Relaxed point defects in InSeSb (P3m1)

Each is one defect in a periodic cell, named by the atoms that it adds and removes. Nearby atoms may have rearranged, and its site needn't be the most stable one. Unless it was free, the lattice is the bulk crystal's, which may come from another functional.

One interstitial Sb atom (In18Sb19Se18, charge -1), relaxed in r2SCAN+rVV10:
55
Lattice="12.2098 0 0 6.1049 10.574 0 0 0 13.1703" pbc="T T T"
In 14.402 6.189 1.13
In 4.229 2.329 1.263
In 12.326 9.466 1.28
In 8.195 2.359 1.351
In 12.244 2.409 1.38
In 6.116 5.913 1.405
In 10.257 5.986 1.401
In 8.066 9.523 1.497
In 16.634 9.539 1.463
Se 2.186 3.739 2.189
Se 4.177 0.017 2.565
Se 8.23 0.031 2.575
Se 6.172 3.54 2.606
Se 10.199 3.616 2.589
Se 8.181 7.102 2.629
Se 12.365 7.13 2.55
Se 4.128 7.088 2.671
Se 0.294 0.37 3.062
Sb 2.1 1.944 4.727
Sb 12.607 4.279 5.072
Sb 14.505 8.304 5.429
Sb 10.499 7.807 5.48
Sb 6.261 8.03 5.665
Sb 10.035 1.342 5.779
Sb 4.122 4.26 5.789
Sb 8.039 4.579 5.79
Sb 5.716 1.11 5.932
Sb 14.226 5.844 6.898
Sb 12.398 9.115 7.169
Sb 16.487 9.426 7.223
Sb 1.493 0.924 7.347
Sb 7.898 2.233 7.429
Sb 11.6 3.136 7.436
Sb 6.015 5.752 7.379
Sb 8.503 8.631 7.356
Sb 9.98 5.811 7.486
Sb 3.976 2.28 7.916
Se 8.031 0.024 10.347
Se 4.115 7.016 10.283
Se 12.117 7.047 10.397
Se 6.089 3.562 10.507
Se 10.04 10.507 10.481
Se 18.172 10.516 10.533
Se 10.099 3.542 10.62
Se 14.15 3.501 10.556
Se 8.059 7.08 10.673
In 14.253 5.971 11.543
In 4.055 2.311 11.663
In 8.054 2.285 11.745
In 12.17 9.402 11.654
In 12.111 2.258 11.779
In 5.986 5.887 11.791
In 10.156 5.92 11.805
In 16.046 9.275 11.809
In 7.992 9.451 11.867

One interstitial Sb atom (In18Sb19Se18, charge -3), loosely relaxed in r2SCAN+rVV10:
55
Lattice="12.2098 0 0 6.1049 10.574 0 0 0 13.1703" pbc="T T T"
Se 7.02 9.628 0.042
In 9.346 8.827 0.828
In 4.085 2.312 1.533
In 10.17 5.836 1.517
In 14.274 5.888 1.485
In 6.229 6.07 1.495
In 8.158 2.386 1.563
In 12.479 9.572 1.58
In 12.254 2.085 1.711
In 16.426 9.631 1.744
Se 2.08 3.579 2.727
Se 6.099 3.652 2.666
Se 12.245 7.1 2.67
Se 16.291 7.088 2.678
Se 4.183 0.01 2.76
Se 10.207 3.543 2.772
Se 8.245 7.121 2.795
Se 8.19 0.195 3.049
Sb 6.29 10.473 3.44
Sb 10.284 1.205 5.554
Sb 12.243 4.807 5.735
Sb 14.196 8.266 5.707
Sb 4.102 4.663 5.85
Sb 2.096 1.231 5.859
Sb 6.076 8.096 5.897
Sb 10.147 8.207 5.925
Sb 6.112 1.228 6.047
Sb 8.121 4.615 6.015
Sb 12.181 2.427 7.337
Sb 16.208 9.524 7.304
Sb 14.273 5.954 7.395
Sb 8.064 9.433 7.436
Sb 10.228 5.825 7.513
Sb 12.244 9.343 7.508
Sb 8.224 2.245 7.642
Sb 4.064 2.422 7.639
Sb 6.056 5.793 7.623
Se 11.594 0.312 10.204
Se 4.01 0.111 10.443
Se 8.075 6.863 10.352
Se 10.02 3.498 10.681
Se 14.097 3.521 10.687
Se 12.114 7.031 10.673
Se 16.196 7.202 10.732
In 7.723 9.503 10.728
Se 13.917 10.557 10.684
Se 5.976 3.581 10.753
In 3.925 2.342 11.914
In 7.998 2.299 11.927
In 10.054 5.862 11.898
In 14.179 5.894 11.886
In 6.062 6.004 11.895
In 12.054 2.294 12.023
In 11.83 9.314 12.036
In 16.063 9.6 12.028

One interstitial Sb atom (In18Sb19Se18, charge +2, atomic moments summing to 0.5 μB), loosely relaxed in r2SCAN+rVV10:
55
Lattice="12.2098 0 0 6.1049 10.574 0 0 0 13.1703" pbc="T T T"
In 10.213 5.89 1.442
In 14.253 5.958 1.448
In 16.324 9.386 1.437
In 4.099 2.381 1.544
In 8.168 2.375 1.462
In 12.228 2.384 1.508
In 6.118 5.874 1.465
In 8.179 9.381 1.51
In 12.268 9.394 1.473
Se 0.025 0.008 2.706
Se 8.206 0.012 2.687
Se 10.19 3.558 2.728
Se 14.26 3.599 2.719
Se 8.17 7.03 2.721
Se 4.087 7.066 2.733
Se 12.222 7.065 2.742
Se 10.232 10.569 2.718
Se 6.149 3.542 2.758
Sb 2.056 1.094 5.146
Sb 5.881 8.106 5.527
Sb 9.984 1.051 5.618
Sb 4.002 4.935 5.61
Sb 6.24 0.967 5.724
Sb 8.088 4.633 5.739
Sb 12.156 4.863 5.686
Sb 10.311 8.07 5.689
Sb 14.164 8.246 5.887
Sb 12.24 2.264 6.853
Sb 4.037 2.363 6.862
Sb 8.065 9.359 6.916
Sb 6.066 5.891 7.337
Sb 8.13 2.305 7.417
Sb 10.087 5.798 7.437
Sb 14.21 5.828 7.434
Sb 16.303 9.384 7.376
Sb 12.104 9.359 7.536
Sb 2.118 1.22 8.739
Se 4.102 7.049 10.504
Se 12.193 7.056 10.512
Se 0.038 0.028 10.647
Se 8.156 0.013 10.567
Se 6.102 3.523 10.567
Se 10.194 3.512 10.559
Se 8.142 7.062 10.561
Se 4.078 0.043 10.707
Se 14.26 3.602 10.71
In 8.145 2.365 11.827
In 6.104 5.879 11.818
In 10.182 5.871 11.803
In 14.255 6.008 11.844
In 12.292 9.348 11.841
In 16.249 9.347 11.806
In 4.111 2.427 11.941
In 12.191 2.397 11.901
In 8.144 9.351 11.902

One interstitial Se atom (In18Sb18Se19, charge +2), loosely relaxed in r2SCAN+rVV10:
55
Lattice="12.2098 0 0 6.1049 10.574 0 0 0 13.1703" pbc="T T T"
In 8.148 2.431 1.437
In 8.159 9.437 1.401
In 12.272 9.396 1.396
In 16.306 9.418 1.378
In 4.124 2.403 1.529
In 12.18 2.407 1.507
In 6.109 5.933 1.463
In 10.188 5.936 1.453
In 14.246 5.993 1.558
Se 8.183 0.047 2.606
Se 10.245 10.568 2.646
Se 12.216 0.022 2.673
Se 10.16 3.601 2.736
Se 14.256 3.589 2.705
Se 8.154 7.114 2.702
Se 16.31 7.128 2.747
Se 6.148 3.598 2.755
Se 12.192 7.11 2.766
Sb 2.069 0.821 5.011
Sb 3.998 4.792 5.628
Sb 6.043 8.069 5.626
Sb 12.143 4.708 5.654
Sb 10.21 8.012 5.716
Sb 6.447 0.806 5.803
Sb 9.868 0.872 5.861
Sb 8.088 4.467 5.882
Sb 14.22 8.019 5.925
Sb 4.026 2.147 6.65
Sb 12.344 2.088 6.73
Sb 8.104 9.376 7.082
Sb 14.187 5.571 7.45
Sb 10.138 5.705 7.429
Sb 6.037 5.793 7.367
Sb 16.332 9.14 7.486
Sb 12.142 9.167 7.534
Sb 8.118 2.216 7.651
Se 2.141 2.082 8.458
Se 12.227 0.125 10.516
Se 12.208 7.096 10.542
Se 4.09 0.111 10.581
Se 8.145 0.056 10.563
Se 6.091 3.589 10.566
Se 10.173 3.576 10.556
Se 8.132 7.113 10.552
Se 16.263 7.108 10.554
Se 14.249 3.711 10.984
In 8.131 2.414 11.81
In 6.087 5.945 11.818
In 10.172 5.936 11.81
In 12.209 9.44 11.785
In 8.136 9.486 11.763
In 16.323 9.467 11.757
In 4.141 2.403 11.926
In 12.143 2.397 11.898
In 14.234 6.136 11.97

One interstitial Se atom (In18Sb18Se19, charge -2), loosely relaxed in r2SCAN+rVV10:
55
Lattice="12.2098 0 0 6.1049 10.574 0 0 0 13.1703" pbc="T T T"
In 12.261 3.713 0.84
In 3.955 2.423 1.463
In 8.304 2.407 1.462
In 6.147 5.876 1.48
In 10.145 5.888 1.535
In 7.993 9.413 1.513
In 16.505 9.45 1.52
In 12.233 9.469 1.483
In 14.421 5.991 1.572
Se 4.031 0.034 2.635
Se 8.232 0.022 2.638
Se 6.139 3.475 2.614
Se 12.244 7.119 2.696
Se 10.218 3.556 2.813
Se 14.285 3.645 2.808
Se 8.132 7.048 2.793
Se 4.227 7.098 2.847
Se 6.161 10.465 3.018
Sb 10.213 8.174 5.626
Sb 14.261 8.177 5.582
Sb 2.068 1.082 5.698
Sb 6.117 1.122 5.673
Sb 10.178 1.099 5.694
Sb 12.218 4.67 5.687
Sb 4.129 4.625 5.797
Sb 8.1 4.655 5.838
Sb 6.148 8.057 5.827
Sb 12.229 2.296 7.272
Sb 10.207 5.875 7.335
Sb 14.25 5.889 7.297
Sb 12.252 9.32 7.271
Sb 16.256 9.305 7.325
Sb 4.101 2.234 7.369
Sb 8.144 2.228 7.37
Sb 8.217 9.311 7.354
Sb 6.098 5.763 7.567
Se 6.062 10.05 10.102
Se 2.132 3.591 10.361
Se 10.009 3.594 10.363
Se 8.087 6.922 10.549
Se 16.173 6.896 10.62
Se 10.098 10.498 10.648
In 12.171 2.083 10.705
Se 6.07 3.411 10.667
Se 12.167 7.024 10.682
Se 14.272 10.503 10.66
In 3.937 2.302 11.844
In 8.196 2.312 11.848
In 6.046 5.811 11.838
In 10.136 5.807 11.911
In 8.004 9.29 11.85
In 16.34 9.262 11.862
In 12.181 9.393 11.88
In 14.103 5.74 11.982
Se 12.226 1.29 13.135

One interstitial Se atom (In18Sb18Se19, charge -4), loosely relaxed in r2SCAN+rVV10:
55
Lattice="12.2098 0 0 6.1049 10.574 0 0 0 13.1703" pbc="T T T"
Se 7.25 9.949 0.077
In 9.406 8.718 0.774
In 4.106 2.015 1.414
In 12.797 9.078 1.437
In 6.29 5.971 1.551
In 12.156 2.091 1.655
In 8.173 2.286 1.663
In 10.396 5.534 1.691
In 14.228 5.791 1.701
In 16.339 9.562 1.732
Se 6.029 3.526 2.627
Se 2.113 3.314 2.693
Se 4.147 7.062 2.74
Se 10.512 10.331 2.66
Se 8.361 7.001 2.772
Se 8.206 0.08 3.099
Se 10.182 3.306 3.092
Se 12.292 6.878 3.133
Se 6.096 10.534 3.15
Sb 4.079 4.702 5.613
Sb 12.252 4.606 5.697
Sb 6.059 8.174 5.694
Sb 10.196 8.202 5.745
Sb 14.237 8.221 5.737
Sb 2.038 1.192 5.793
Sb 8.125 4.602 5.787
Sb 6.094 1.187 5.938
Sb 10.164 1.16 5.925
Sb 10.214 5.803 7.332
Sb 14.275 5.832 7.316
Sb 8.101 9.351 7.323
Sb 4.015 2.472 7.447
Sb 6.06 5.83 7.357
Sb 12.223 9.322 7.449
Sb 16.279 9.297 7.448
Sb 12.246 2.346 7.506
Sb 8.13 2.349 7.602
Se 3.763 0.316 9.977
Se 11.584 0.418 10.28
Se 7.993 7.008 10.382
Se 7.916 0.176 10.712
Se 12.143 7.234 10.687
In 7.705 9.625 10.747
Se 5.961 3.635 10.8
Se 9.969 3.857 10.832
Se 14.037 3.724 10.876
Se 16.139 7.238 10.881
In 3.87 2.269 11.808
In 6.057 6.057 11.944
In 11.702 9.714 11.935
In 8.042 2.474 12.012
In 11.943 2.491 12.013
In 14.038 6.129 12.121
In 10.094 6.359 12.138
In 16.048 9.669 12.067

In in place of one Sb atom (In19Sb17Se18, charge -2), loosely relaxed in r2SCAN+rVV10:
54
Lattice="12.2098 0 0 6.1049 10.574 0 0 0 13.1703" pbc="T T T"
In 8.215 2.323 1.401
In 6.116 5.94 1.431
In 14.365 6.007 1.378
In 12.39 9.466 1.367
In 4.148 2.385 1.45
In 10.246 5.936 1.452
In 16.797 9.619 1.47
In 12.35 2.304 1.631
In 8.131 9.551 1.617
Se 8.318 0.004 2.618
Se 6.206 3.568 2.643
Se 12.299 7.124 2.647
Se 4.256 0.046 2.685
Se 10.222 3.569 2.654
Se 2.179 3.678 2.678
Se 8.182 7.088 2.675
Se 4.137 7.151 2.664
Se 0.603 0.368 3.405
Sb 4.071 4.72 5.511
Sb 6.109 1.13 5.603
Sb 12.165 4.645 5.607
Sb 8.119 4.661 5.621
Sb 10.098 8.201 5.623
Sb 10.061 1.185 5.718
Sb 6.043 8.157 5.662
Sb 14.195 8.211 5.674
In 1.825 1.074 5.756
Sb 3.982 2.343 7.031
Sb 6.061 5.8 7.25
Sb 14.236 5.793 7.205
Sb 10.158 5.851 7.233
Sb 8.034 2.362 7.321
Sb 12.068 2.388 7.321
Sb 8.079 9.277 7.292
Sb 12.123 9.375 7.267
Sb 16.243 9.373 7.306
Se 7.978 0.058 10.326
Se 4.03 6.882 10.361
Se 12.18 7.018 10.538
Se 14.147 3.421 10.628
Se 6.051 3.51 10.571
Se 10.068 10.537 10.591
Se 10.184 3.475 10.694
Se 8.099 7.072 10.679
Se 18.167 10.478 10.666
In 12.2 9.415 11.735
In 4.029 2.315 11.82
In 8.067 2.27 11.777
In 14.246 5.838 11.751
In 5.997 5.87 11.803
In 10.158 5.869 11.842
In 15.925 9.21 11.87
In 8.014 9.439 11.949
In 12.165 2.191 11.968

In in place of one Sb atom (In19Sb17Se18, charge -4), relaxed in r2SCAN+rVV10:
54
Lattice="12.2098 0 0 6.1049 10.574 0 0 0 13.1703" pbc="T T T"
In 4.026 2.291 1.344
In 14.331 5.841 1.348
In 8.245 2.305 1.364
In 10.248 5.833 1.377
In 12.359 9.446 1.375
In 16.93 9.521 1.403
In 6.09 5.869 1.508
In 12.064 1.871 1.592
In 7.696 9.446 1.811
Se 14.212 3.499 2.526
Se 14.502 10.52 2.543
Se 6.129 3.426 2.568
Se 12.288 7.058 2.574
Se 10.265 10.53 2.563
Se 10.17 3.562 2.681
Se 8.207 6.94 2.716
Se 4.063 7.035 2.711
Se 0.797 0.405 3.9
Sb 4.03 4.514 5.533
Sb 14.224 8.14 5.521
Sb 10.11 8.161 5.548
Sb 6.065 1.047 5.587
Sb 12.208 4.479 5.593
Sb 6.126 8.068 5.574
Sb 10.116 1.151 5.678
Sb 8.083 4.531 5.653
In 1.879 0.913 6.266
Sb 10.188 5.79 7.138
Sb 14.234 5.768 7.142
Sb 5.996 5.73 7.212
Sb 12.181 9.258 7.194
Sb 16.282 9.275 7.166
Sb 8.028 2.19 7.314
Sb 4.113 2.255 7.27
Sb 8.126 8.919 7.432
Sb 11.983 2.364 7.474
Se 8.071 0.106 10.42
Se 9.974 3.724 10.361
Se 14.308 3.662 10.375
Se 12.181 7.104 10.54
Se 16.306 7.174 10.477
Se 4.028 0.062 10.569
Se 12.178 0.284 10.65
Se 6.091 3.686 10.573
Se 8.062 7.346 10.824
In 8.128 2.44 11.728
In 4.027 2.465 11.717
In 14.297 5.948 11.713
In 12.211 9.49 11.748
In 10.102 5.945 11.774
In 16.231 9.56 11.83
In 12.122 2.796 11.934
In 6.033 6.027 11.884
In 8.012 9.771 12.123

In in place of one Sb atom (In19Sb17Se18, charge -3, atomic moments summing to 0.5 μB), relaxed in r2SCAN+rVV10:
54
Lattice="12.2098 0 0 6.1049 10.574 0 0 0 13.1703" pbc="T T T"
In 4.076 2.325 1.383
In 8.218 2.318 1.394
In 10.241 5.908 1.432
In 14.339 5.934 1.361
In 12.36 9.465 1.378
In 16.893 9.587 1.415
In 6.101 5.893 1.487
In 12.157 2.033 1.621
In 7.786 9.498 1.714
Se 14.267 3.581 2.543
Se 6.145 3.483 2.621
Se 12.295 7.1 2.623
Se 14.483 10.542 2.571
Se 10.271 10.555 2.586
Se 10.186 3.575 2.664
Se 8.18 7.017 2.717
Se 16.308 7.124 2.671
Se 0.732 0.432 3.751
Sb 4.029 4.595 5.494
Sb 6.067 1.059 5.598
Sb 12.191 4.519 5.596
Sb 8.097 4.561 5.626
Sb 6.094 8.101 5.576
Sb 10.107 8.165 5.573
Sb 14.201 8.152 5.595
Sb 10.081 1.155 5.694
In 1.855 0.987 6.133
Sb 4.069 2.312 7.184
Sb 6.012 5.756 7.186
Sb 10.176 5.798 7.162
Sb 14.231 5.754 7.17
Sb 12.149 9.29 7.235
Sb 16.273 9.297 7.208
Sb 8.016 2.242 7.313
Sb 11.981 2.375 7.438
Sb 8.101 9.033 7.372
Se 8.052 0.085 10.395
Se 14.241 3.573 10.506
Se 12.178 7.079 10.532
Se 16.285 7.075 10.451
Se 4.028 0.038 10.557
Se 12.165 0.103 10.602
Se 6.091 3.631 10.555
Se 10.093 3.614 10.552
Se 8.091 7.215 10.745
In 14.27 5.929 11.734
In 12.213 9.464 11.746
In 4.057 2.413 11.757
In 8.093 2.374 11.764
In 10.138 5.931 11.825
In 16.152 9.447 11.832
In 12.167 2.466 11.916
In 6.032 5.966 11.858
In 8.051 9.618 12.022

In in place of one Se atom (In19Sb18Se17, charge +1), loosely relaxed in r2SCAN+rVV10:
54
Lattice="12.2098 0 0 6.1049 10.574 0 0 0 13.1703" pbc="T T T"
In 4.054 2.329 1.392
In 8.198 2.346 1.397
In 10.159 6.02 1.422
In 14.276 6.004 1.406
In 16.713 9.333 1.391
In 12.2 2.392 1.543
In 6.117 5.784 1.464
In 7.709 9.33 1.486
In 12.222 9.468 1.467
Se 10.137 3.677 2.626
Se 14.313 3.652 2.606
Se 14.499 10.545 2.562
Se 9.986 10.551 2.601
Se 6.127 3.421 2.673
Se 4.134 7.042 2.717
Se 12.231 7.121 2.711
Se 8.098 7.011 2.753
In 12.222 0.465 3.647
Sb 4.076 4.667 5.495
Sb 8.194 4.657 5.466
Sb 6.09 1.067 5.575
Sb 12.237 4.581 5.615
Sb 10.174 8.214 5.676
Sb 14.239 8.18 5.683
Sb 6.097 8.304 5.711
Sb 1.962 1.087 5.878
Sb 10.199 1.056 5.882
Sb 6.145 5.779 7.103
Sb 4.136 2.376 7.194
Sb 8.027 2.391 7.199
Sb 10.181 5.792 7.203
Sb 14.284 5.769 7.231
Sb 12.214 9.37 7.319
Sb 8.162 9.274 7.422
Sb 16.251 9.252 7.433
Sb 12.177 2.377 7.464
Se 8.143 0.007 10.549
Se 12.222 0.052 10.515
Se 6.096 3.533 10.505
Se 4.089 7.033 10.51
Se 8.102 7.05 10.524
Se 12.197 7.096 10.533
Se 10.186 3.565 10.611
Se 14.215 3.552 10.589
Se 10.148 10.569 10.556
In 4.067 2.361 11.774
In 8.123 2.37 11.781
In 6.097 5.861 11.815
In 10.153 5.946 11.8
In 14.237 5.929 11.781
In 8.104 9.393 11.833
In 12.199 9.432 11.817
In 16.313 9.399 11.755
In 12.204 2.346 11.878

In in place of one Se atom (In19Sb18Se17, charge +3), loosely relaxed in r2SCAN+rVV10:
54
Lattice="12.2098 0 0 6.1049 10.574 0 0 0 13.1703" pbc="T T T"
In 16.294 9.443 1.302
In 12.144 2.227 1.435
In 4.077 2.379 1.404
In 8.129 2.389 1.45
In 6.116 5.876 1.469
In 10.173 5.892 1.522
In 14.232 5.919 1.46
In 8.07 9.394 1.493
In 12.201 9.388 1.457
Se 14.202 3.499 2.628
Se 4.042 0.041 2.684
Se 8.21 0.013 2.652
Se 6.09 3.534 2.73
Se 10.18 3.499 2.746
Se 16.318 7.159 2.678
Se 8.11 7.056 2.809
Se 12.219 7.072 2.769
In 0.154 0.044 3.707
Sb 8.245 4.758 5.332
Sb 6.095 1.103 5.459
Sb 4.022 4.725 5.463
Sb 12.264 4.613 5.666
Sb 14.231 8.179 5.703
Sb 10.187 8.268 5.682
Sb 10.285 1.057 5.767
Sb 6.098 8.306 5.787
Sb 1.945 1.124 5.888
Sb 8.089 2.442 6.971
Sb 6.162 5.725 7.017
Sb 4.163 2.402 7.118
Sb 10.166 5.832 7.172
Sb 14.291 5.8 7.297
Sb 12.22 9.46 7.296
Sb 8.184 9.313 7.446
Sb 16.219 9.319 7.423
Sb 12.152 2.387 7.467
Se 0.043 0.019 10.472
Se 6.112 3.543 10.507
Se 8.114 0.021 10.572
Se 14.229 3.546 10.578
Se 10.153 3.563 10.597
Se 4.082 7.027 10.558
Se 8.142 7.059 10.594
Se 12.187 7.052 10.563
Se 10.154 10.57 10.569
In 16.323 9.429 11.647
In 12.192 2.34 11.78
In 4.086 2.374 11.776
In 8.111 2.383 11.818
In 6.116 5.857 11.83
In 14.227 5.899 11.819
In 8.113 9.414 11.818
In 12.184 9.395 11.817
In 10.167 5.9 11.874

In in place of one Se atom (In19Sb18Se17, charge -1), relaxed in r2SCAN+rVV10:
54
Lattice="12.2098 0 0 6.1049 10.574 0 0 0 13.1703" pbc="T T T"
In 12.185 9.426 1.349
In 4.103 2.334 1.416
In 8.161 2.337 1.369
In 6.13 5.916 1.435
In 10.162 5.899 1.36
In 14.266 5.89 1.376
In 12.26 2.247 1.621
In 16.371 9.433 1.635
In 8.022 9.48 1.642
Se 8.036 0.036 2.639
Se 6.147 3.538 2.606
Se 10.146 3.588 2.592
Se 12.219 7.069 2.595
Se 4.173 0.036 2.701
Se 2.128 3.599 2.651
Se 4.055 6.944 2.72
Se 8.193 6.974 2.706
In 12.168 0.023 3.274
Sb 4.098 4.656 5.587
Sb 12.213 4.674 5.616
Sb 14.246 8.275 5.596
Sb 6.112 8.408 5.575
Sb 1.955 1.183 5.677
Sb 10.145 1.214 5.745
Sb 8.179 4.63 5.661
Sb 10.175 8.232 5.668
Sb 6.079 1.2 5.793
Sb 6.12 5.95 7.121
Sb 14.275 5.891 7.191
Sb 4 2.388 7.336
Sb 10.195 5.862 7.279
Sb 8.139 9.416 7.306
Sb 12.23 9.356 7.322
Sb 16.277 9.392 7.296
Sb 8.099 2.38 7.443
Sb 12.189 2.386 7.354
Se 4.046 0.004 10.491
Se 6.089 3.555 10.523
Se 4.074 7.05 10.514
Se 8.132 7.042 10.498
Se 12.208 7.026 10.508
Se 14.274 10.539 10.509
Se 10.218 3.465 10.579
Se 14.216 3.489 10.578
Se 6.117 10.507 10.677
In 8.123 2.32 11.746
In 10.153 5.859 11.746
In 12.193 9.407 11.722
In 4.072 2.329 11.783
In 6.104 5.913 11.798
In 14.258 5.869 11.759
In 12.225 2.281 11.949
In 8.213 9.336 11.957
In 16.248 9.348 11.951

In in place of one Se atom (In19Sb18Se17, charge -3), relaxed in r2SCAN+rVV10:
54
Lattice="12.2098 0 0 6.1049 10.574 0 0 0 13.1703" pbc="T T T"
In 12.225 2.35 1.217
In 8.15 9.401 1.241
In 16.233 9.396 1.292
In 8.167 2.346 1.42
In 4.078 2.352 1.371
In 6.117 5.923 1.433
In 14.263 5.838 1.492
In 10.168 5.859 1.507
In 12.232 9.416 1.485
Se 12.208 0.008 2.564
Se 6.112 3.544 2.629
Se 4.068 0.034 2.65
Se 8.139 0.043 2.73
Se 2.053 3.47 2.673
Se 10.209 3.484 2.69
Se 4.082 7.055 2.708
Se 8.14 7.09 2.705
Se 12.224 7.053 2.725
Sb 12.261 4.628 5.609
Sb 14.246 8.232 5.582
Sb 10.192 8.321 5.582
Sb 8.137 4.712 5.685
Sb 6.067 1.237 5.808
Sb 4.101 4.644 5.807
Sb 10.184 1.122 5.903
Sb 1.99 1.158 5.94
Sb 6.076 8.256 5.854
Sb 10.244 5.938 7.17
Sb 14.201 5.928 7.255
Sb 12.243 9.348 7.27
Sb 8.125 2.422 7.409
Sb 6.144 5.851 7.413
Sb 4.053 2.346 7.52
Sb 12.16 2.417 7.521
Sb 8.182 9.312 7.48
Sb 16.243 9.342 7.528
In 6.074 10.503 9.612
Se 8.049 0.022 10.55
Se 14.255 3.567 10.541
Se 6.091 3.549 10.615
Se 10.128 3.591 10.602
Se 8.164 6.986 10.592
Se 16.21 7.004 10.614
Se 10.242 10.539 10.573
Se 12.196 7.022 10.667
In 12.183 2.006 11.541
In 7.859 9.544 11.573
In 16.497 9.565 11.625
In 4.026 2.323 11.749
In 8.143 2.345 11.795
In 6.084 5.928 11.809
In 14.238 5.817 11.879
In 10.133 5.862 11.897
In 12.222 9.399 11.864

In in place of one Se atom (In19Sb18Se17, charge -2, atomic moments summing to 0.5 μB), loosely relaxed in r2SCAN+rVV10:
54
Lattice="12.2098 0 0 6.1049 10.574 0 0 0 13.1703" pbc="T T T"
In 10.163 5.9 1.333
In 12.195 9.447 1.348
In 4.1 2.35 1.406
In 8.187 2.341 1.361
In 6.136 5.926 1.418
In 14.282 5.897 1.364
In 12.264 2.168 1.589
In 16.455 9.486 1.646
In 7.956 9.537 1.668
Se 8.06 0.039 2.632
Se 6.159 3.545 2.578
Se 2.116 3.604 2.62
Se 10.168 3.598 2.566
Se 12.223 7.077 2.565
Se 4.169 0.05 2.687
Se 4.07 6.96 2.701
Se 8.202 6.991 2.671
In 12.168 0.077 3.425
Sb 12.188 4.67 5.621
Sb 10.171 8.212 5.636
Sb 6.135 8.293 5.555
Sb 14.253 8.259 5.562
Sb 1.98 1.187 5.674
Sb 10.139 1.23 5.741
Sb 4.098 4.629 5.666
Sb 6.079 1.221 5.815
Sb 8.125 4.604 5.766
Sb 14.242 5.9 7.194
Sb 16.302 9.369 7.24
Sb 12.2 2.374 7.346
Sb 6.074 5.922 7.266
Sb 10.182 5.871 7.294
Sb 12.231 9.339 7.286
Sb 8.134 9.396 7.271
Sb 4.02 2.369 7.418
Sb 8.098 2.326 7.512
Se 4.039 -0.001 10.495
Se 6.094 3.544 10.537
Se 10.201 3.482 10.527
Se 14.227 3.505 10.543
Se 12.21 7.037 10.507
Se 4.073 7.054 10.51
Se 8.123 7.054 10.488
Se 14.265 10.532 10.495
Se 6.11 10.515 10.657
In 8.139 2.313 11.736
In 10.144 5.861 11.722
In 12.19 9.416 11.724
In 4.06 2.328 11.774
In 6.104 5.91 11.785
In 14.261 5.871 11.751
In 12.215 2.311 11.919
In 8.187 9.347 11.974
In 16.248 9.36 11.956

Sb in place of one In atom (In17Sb19Se18, charge +2), loosely relaxed in r2SCAN+rVV10:
54
Lattice="12.2098 0 0 6.1049 10.574 0 0 0 13.1703" pbc="T T T"
In 8.145 2.328 1.432
In 8.202 9.429 1.422
In 16.26 9.438 1.402
In 4.156 2.371 1.491
Sb 12.313 2.494 1.535
In 6.129 5.904 1.497
In 10.194 5.923 1.498
In 14.304 5.932 1.539
In 12.223 9.418 1.462
Se 4.09 0.025 2.734
Se 8.161 0.01 2.722
Se 12.221 0.104 2.655
Se 6.182 3.546 2.74
Se 8.16 7.111 2.74
Se 10.148 3.528 2.774
Se 4.126 7.144 2.751
Se 12.234 7.078 2.758
Se 2.281 3.638 2.923
Sb 3.993 4.609 5.426
Sb 8.259 4.578 5.4
Sb 6.059 8.38 5.549
Sb 6.085 1.097 5.7
Sb 12.217 4.642 5.654
Sb 14.192 8.249 5.74
Sb 10.136 8.252 5.699
Sb 10.156 1.131 5.778
Sb 2.003 1.158 5.761
Sb 6.14 5.843 6.815
Sb 10.137 5.824 7.19
Sb 14.303 5.8 7.194
Sb 4.076 2.41 7.254
Sb 8.078 2.413 7.26
Sb 8.083 9.357 7.342
Sb 12.184 2.361 7.372
Sb 16.279 9.324 7.364
Sb 12.157 9.37 7.399
Se 6.078 10.501 10.51
Se 14.212 10.563 10.539
Se 4.048 0.009 10.566
Se 6.07 3.521 10.606
Se 10.118 3.544 10.562
Se 14.216 3.519 10.639
Se 4.041 6.992 10.611
Se 8.123 7.012 10.604
Se 12.2 7.019 10.618
In 12.131 2.277 11.726
In 8.111 2.327 11.806
In 8.123 9.383 11.792
In 12.184 9.396 11.82
In 16.24 9.372 11.777
In 4.045 2.336 11.858
In 6.088 5.857 11.872
In 10.158 5.862 11.864
In 14.219 5.857 11.903

Sb in place of one In atom (In17Sb19Se18, charge -2), loosely relaxed in r2SCAN+rVV10:
54
Lattice="12.2098 0 0 6.1049 10.574 0 0 0 13.1703" pbc="T T T"
In 3.943 2.435 1.207
In 6.087 5.927 1.334
In 14.255 5.911 1.341
In 8.032 9.508 1.251
In 16.313 9.461 1.308
In 12.187 9.393 1.398
In 8.108 2.379 1.519
In 10.135 5.876 1.472
In 11.981 2.494 1.683
Se 4.011 0.083 2.487
Se 5.988 3.558 2.563
Se 16.296 7.123 2.605
Se 8.09 7.174 2.579
Se 14.248 10.554 2.64
Se 12.18 0.018 2.712
Se 14.253 3.564 2.697
Se 12.193 7.067 2.675
Se 9.958 3.658 2.96
Sb 6.18 1.178 5.633
Sb 14.306 8.213 5.642
Sb 10.297 1.15 5.802
Sb 12.256 4.639 5.768
Sb 4.103 4.683 5.843
Sb 8.084 4.767 5.811
Sb 10.167 8.22 5.775
Sb 2.064 1.085 5.878
Sb 6.122 8.149 5.954
Sb 8.19 2.334 7.317
Sb 12.281 9.407 7.274
Sb 4.184 2.265 7.384
Sb 10.217 5.843 7.38
Sb 14.244 5.933 7.373
Sb 12.283 2.358 7.506
Sb 8.184 9.324 7.544
Sb 16.237 9.384 7.452
Sb 6.084 5.8 7.59
Se 2.614 3.75 9.876
Se 6.031 10.324 10.132
Se 10.184 10.503 10.54
Se 6.285 3.47 10.578
Se 8.137 6.981 10.568
Se 12.131 6.97 10.55
Se 14.221 10.544 10.587
Se 16.134 6.987 10.65
Se 10.332 3.366 10.757
In 4.029 2.395 11.547
In 7.965 9.469 11.61
In 13.977 5.449 11.749
In 6.029 5.862 11.717
In 16.379 9.383 11.67
In 10.133 5.799 11.849
In 12.206 9.313 11.788
In 8.207 2.261 11.915
Sb 12.514 2.806 12.162
